Relaxed point defects in Pb8Zr5Ti3O24 (Pm)

Each is one defect in a periodic cell, named by the atoms that it adds and removes. Nearby atoms may have rearranged, and its site needn't be the most stable one. Unless it was free, the lattice is the bulk crystal's, which may come from another functional.

K in place of one Pb atom (KO48Pb15Ti6Zr10, charge -1), loosely relaxed in r2SCAN:
80
Lattice="8.1863 -8.0968 -0.0082 -8.1863 -8.0968 0.0082 -8.0481 0 -8.4191" pbc="T T T"
Pb -3.999 -10.054 -8.378
Pb -8.035 -14.073 -8.338
Pb -12.143 -10.173 -8.28
Pb -7.959 -10.108 -8.31
Pb -8.05 -5.99 -8.312
Pb -12.238 -5.924 -8.299
Pb -4.024 -5.938 -8.336
Pb -7.996 -1.972 -8.313
O -9.979 -10.142 -6.891
O -1.805 -10.143 -6.914
O -3.765 -7.995 -6.797
O -7.752 -11.985 -6.654
O -11.966 -7.971 -6.693
O -5.846 -6.003 -6.71
O -3.805 -4.194 -6.681
O -5.884 -14.109 -6.638
O -3.825 -12.335 -6.609
O -5.583 -10.196 -6.625
O 0.346 -8.39 -6.552
O -7.837 -8.347 -6.584
O -7.746 -3.902 -6.63
O -5.571 -2.113 -6.565
O -1.402 -6.081 -6.465
Zr -9.949 -12.146 -6.377
Zr -9.943 -8.102 -6.393
Zr -5.845 -8.082 -6.404
Zr -1.752 -8.106 -6.395
O -9.612 -6.07 -6.432
Zr -9.974 -4.031 -6.374
Ti -5.881 -12.122 -6.301
Zr -14.037 -8.08 -6.338
Ti -5.892 -4.04 -6.324
O -5.852 -12.123 -4.515
O -5.788 -4.168 -4.526
O -1.709 -11.964 -4.392
O -1.759 -8.373 -4.402
O -9.953 -8.325 -4.388
O 2.459 -8.155 -4.363
O -5.69 -8.086 -4.42
O -1.639 -3.864 -4.399
K -3.9 -14.118 -4.318
Pb -8.004 -10.09 -4.002
Pb -4.125 -10.066 -4.042
Pb 0.206 -10.025 -3.995
Pb -7.908 -6.041 -3.986
Pb -4.11 -6.035 -4.023
Pb 0.298 -5.995 -4.005
Pb -4.136 -1.924 -4.029
O -1.688 -14.178 -2.575
O -1.709 -6.088 -2.622
O -7.8 -8.029 -2.48
O 0.387 -8.026 -2.502
O 0.383 -12.317 -2.412
O -3.918 -12.02 -2.354
O 2.273 -10.233 -2.442
O -5.937 -10.139 -2.432
O -5.758 -6.137 -2.376
O 0.381 -4.179 -2.418
O -3.9 -4.071 -2.419
O 4.283 -8.284 -2.296
O -3.892 -8.237 -2.333
O 2.367 -6.083 -2.29
Zr -1.889 -12.153 -2.233
O -1.462 -10.135 -2.184
Zr -10.062 -8.081 -2.199
Zr -1.854 -8.098 -2.193
Ti 2.279 -7.94 -2.168
Zr -1.861 -4.056 -2.218
O -1.496 -2.039 -2.202
Ti -5.907 -12.102 -2.116
Ti -5.942 -8.094 -2.107
Ti -5.942 -4.005 -2.116
O 2.357 -12.144 -0.325
O -5.945 -8.175 -0.29
O 2.271 -8.187 -0.332
O 2.347 -3.988 -0.329
O -1.737 -12.388 -0.209
O -1.649 -7.891 -0.208
O 6.582 -7.927 -0.223
O -1.751 -4.303 -0.207

K in place of one Pb atom (KO48Pb15Ti6Zr10, charge +1), loosely relaxed in r2SCAN:
80
Lattice="8.1863 -8.0968 -0.0082 -8.1863 -8.0968 0.0082 -8.0481 0 -8.4191" pbc="T T T"
Pb -7.964 -13.999 -8.297
Pb -4.018 -10.157 -8.29
Pb -7.995 -10.113 -8.316
Pb -12.27 -5.964 -8.271
Pb -3.919 -5.873 -8.318
Pb -7.985 -1.945 -8.3
Pb -12.119 -10.108 -8.245
O -1.802 -10.139 -6.899
O -10.037 -10.124 -6.833
O -3.785 -8.015 -6.844
O -11.984 -7.943 -6.683
O -5.868 -5.998 -6.738
O -7.754 -3.869 -6.656
O -5.895 -14.09 -6.586
O -3.838 -12.329 -6.594
O -7.742 -11.976 -6.606
O -3.8 -4.15 -6.579
O -5.559 -2.084 -6.563
O -5.529 -10.224 -6.48
O -7.854 -8.452 -6.483
O 0.329 -8.4 -6.526
Zr -5.871 -8.064 -6.456
O -1.427 -6.062 -6.459
Zr -9.952 -12.119 -6.372
Zr -9.949 -8.065 -6.417
Zr -1.772 -8.08 -6.447
O -9.589 -6.056 -6.429
Zr -9.989 -4.044 -6.425
Ti -5.908 -4.042 -6.396
Zr -14.066 -8.062 -6.276
Ti -5.884 -12.115 -6.184
O -5.792 -4.117 -4.57
K -3.854 -14.122 -4.405
O -5.877 -12.166 -4.392
O -1.656 -11.948 -4.418
O -1.829 -8.393 -4.427
O -9.911 -8.305 -4.394
O -5.647 -8.054 -4.45
O -1.505 -3.894 -4.376
O 2.436 -8.238 -4.329
Pb -0.001 -10.114 -4.174
Pb -8.069 -9.936 -4.181
Pb -4.241 -2.112 -4.226
Pb -4.072 -9.898 -4.141
Pb -7.981 -5.959 -4.077
Pb -4.11 -6.012 -4.086
Pb 0.177 -5.893 -4.091
O -1.736 -14.148 -2.603
O -1.753 -6.067 -2.644
O 2.249 -10.253 -2.485
O -7.806 -7.951 -2.501
O -3.903 -4.022 -2.461
O 0.347 -12.315 -2.398
O -5.981 -10.024 -2.368
O 0.364 -7.915 -2.433
O -5.751 -6.066 -2.385
O -3.979 -12.088 -2.348
O -3.921 -8.176 -2.32
O 0.507 -4.394 -2.296
Zr -1.945 -12.134 -2.225
O -1.522 -10.114 -2.233
O 4.238 -8.163 -2.182
Zr -1.876 -8.067 -2.187
Zr -9.912 -8.043 -2.194
O 3.403 -6.933 -2.153
Zr -1.902 -4.022 -2.23
O -1.534 -2.011 -2.213
Ti -5.897 -11.826 -2.123
Ti 2.107 -8.384 -2.147
Ti -5.928 -7.996 -2.091
Ti -5.989 -4.081 -2.114
O 2.321 -12.135 -0.341
O 2.101 -8.457 -0.281
O -5.968 -8.063 -0.29
O 2.397 -3.961 -0.308
O -1.774 -12.348 -0.195
O -1.641 -7.898 -0.201
O 6.623 -7.902 -0.22
O -1.744 -4.298 -0.219
Pb 0.03 -5.914 -0.015

K in place of one Pb atom (KO48Pb15Ti6Zr10, charge +3), relaxed in r2SCAN:
80
Lattice="8.1863 -8.0968 -0.0082 -8.1863 -8.0968 0.0082 -8.0481 0 -8.4191" pbc="T T T"
Pb -4.015 -10.258 -8.375
Pb -7.975 -10.014 -8.375
Pb -8.022 -5.904 -8.398
Pb -7.878 -14.075 -8.281
Pb -12.119 -10.028 -8.3
Pb -12.247 -5.977 -8.273
Pb -8.004 -1.913 -8.317
Pb -4.035 -5.733 -8.19
O -3.735 -7.623 -7.064
O -10.065 -10.171 -6.913
O -1.882 -10.105 -6.893
O -5.924 -5.974 -6.792
O -7.757 -11.929 -6.691
O -11.999 -7.981 -6.729
O -5.946 -14.097 -6.597
O -3.865 -12.326 -6.6
O -7.775 -3.878 -6.64
O -5.548 -2.125 -6.555
O -5.473 -10.18 -6.506
O -7.847 -8.424 -6.467
O 0.345 -8.42 -6.47
Zr -5.865 -8.078 -6.48
Zr -1.74 -8.059 -6.458
O -3.827 -4.316 -6.483
Zr -9.917 -12.139 -6.361
Zr -9.96 -8.095 -6.408
O -9.647 -6.074 -6.421
O -1.262 -6.06 -6.378
Zr -10.011 -4.036 -6.427
Ti -5.952 -4.013 -6.295
Ti -5.894 -12.102 -6.232
Zr -14.045 -8.076 -6.218
O -5.586 -8.033 -4.492
O -5.853 -4.084 -4.491
K -3.867 -14.147 -4.373
O -5.948 -12.151 -4.428
O -1.651 -11.929 -4.413
O -9.972 -8.383 -4.39
O -1.881 -8.39 -4.439
O -1.576 -3.853 -4.397
O 2.5 -8.127 -4.257
Pb -8.062 -9.947 -4.174
Pb -4.016 -9.912 -4.164
Pb -4.161 -2.164 -4.177
Pb 0.003 -10.13 -4.109
Pb -4.065 -6.035 -4.064
Pb 0.167 -5.958 -4.102
Pb -7.969 -5.948 -4.084
O -1.699 -14.162 -2.688
O -1.758 -6.08 -2.652
O -3.976 -12.024 -2.562
O -7.787 -7.967 -2.572
O -3.887 -3.998 -2.467
O 2.305 -10.202 -2.434
O 0.376 -7.966 -2.445
O -5.76 -6.059 -2.365
O 0.339 -12.277 -2.336
Zr -1.996 -12.179 -2.268
Ti -5.9 -11.846 -2.294
O -5.987 -10.051 -2.345
O -3.927 -8.192 -2.279
O 0.475 -4.339 -2.316
O -1.567 -10.154 -2.186
Zr -1.876 -8.08 -2.18
Zr -9.868 -8.041 -2.197
Zr -1.861 -4.036 -2.215
O -1.527 -2.013 -2.204
Ti 2.149 -8.359 -2.137
Ti -5.921 -7.988 -2.099
Ti -5.995 -4.09 -2.113
O 4.269 -8.07 -2.013
O 3.585 -6.792 -1.819
O 2.572 -4.205 -0.454
O 2.361 -12.125 -0.332
O 2.056 -8.444 -0.28
O -6.026 -8.057 -0.298
O -2.27 -12.686 -0.221
O -1.613 -7.937 -0.197
O 6.774 -7.917 -0.217
O -1.786 -4.281 -0.202

K in place of one Pb atom (KO48Pb15Ti6Zr10, charge +2, atomic moments summing to 0.9 μB), loosely relaxed in r2SCAN:
80
Lattice="8.1863 -8.0968 -0.0082 -8.1863 -8.0968 0.0082 -8.0481 0 -8.4191" pbc="T T T"
Pb -8.042 -10.131 -8.387
Pb -8.014 -14.205 -8.309
Pb -3.95 -10.298 -8.338
Pb -12.185 -10.151 -8.277
Pb -12.267 -6.069 -8.29
Pb -8.053 -6.091 -8.315
Pb -3.96 -6.052 -8.305
Pb -8.016 -2.032 -8.329
O -10.015 -10.136 -6.933
O -1.824 -10.141 -6.856
O -6.008 -6.017 -6.878
O -3.793 -12.351 -6.685
O -11.954 -7.962 -6.75
O -3.831 -4.228 -6.732
O -5.863 -14.119 -6.643
O -7.841 -8.377 -6.584
O 0.366 -8.287 -6.59
O -3.763 -7.816 -6.623
O -7.748 -11.977 -6.516
O -5.482 -10.231 -6.483
O -9.572 -6.097 -6.469
O -1.429 -6.068 -6.512
O -7.764 -3.8 -6.476
O -5.54 -2.093 -6.513
Zr -9.972 -12.161 -6.43
Zr -5.851 -8.152 -6.441
Zr -9.927 -8.131 -6.366
Zr -1.748 -8.109 -6.374
Zr -9.965 -4.071 -6.392
Ti -5.915 -4.03 -6.397
Ti -5.909 -12.162 -6.327
Zr -14.035 -8.115 -6.248
O -5.686 -4.167 -4.587
O -5.706 -12.22 -4.51
O -1.739 -11.908 -4.398
O -9.903 -8.367 -4.401
O -5.717 -8.026 -4.43
K 0.294 -6.003 -4.376
O -1.811 -3.767 -4.422
O -1.601 -8.328 -4.347
O 2.397 -7.99 -4.275
Pb 0.108 -10.322 -4.16
Pb -4.231 -10.171 -4.172
Pb -4.115 -14.058 -4.086
Pb -8.084 -10.134 -4.069
Pb -4.131 -6.097 -4.109
Pb -3.99 -2.286 -4.141
Pb -7.912 -6.093 -4.037
O -1.734 -14.165 -2.634
O -1.84 -6.108 -2.563
O 0.392 -12.269 -2.512
O 2.205 -10.151 -2.455
O -5.919 -10.101 -2.453
O -3.969 -12.214 -2.356
O -7.82 -7.977 -2.448
O -5.758 -6.066 -2.351
O 0.369 -4.07 -2.436
O -3.91 -3.921 -2.365
O -3.958 -8.204 -2.327
O 4.328 -8.213 -2.316
Zr -2.025 -8.099 -2.298
Zr -1.803 -4.121 -2.255
Zr -1.895 -12.154 -2.21
O -1.409 -10.109 -2.186
Zr -9.993 -8.105 -2.184
O 2.353 -6.058 -2.164
O -1.515 -2.038 -2.194
Ti -6.024 -11.982 -2.057
Ti 2.507 -8.34 -2.141
Ti -5.968 -8.096 -2.11
O 1.127 -6.853 -2.06
Ti -5.943 -4.106 -2.091
O 2.291 -12.104 -0.309
O 2.405 -8.404 -0.281
O -5.932 -8.164 -0.308
O -1.41 -7.883 -0.32
O 2.2 -3.851 -0.271
O -1.67 -12.346 -0.219
O 6.515 -7.902 -0.203
O -1.561 -4.304 -0.198
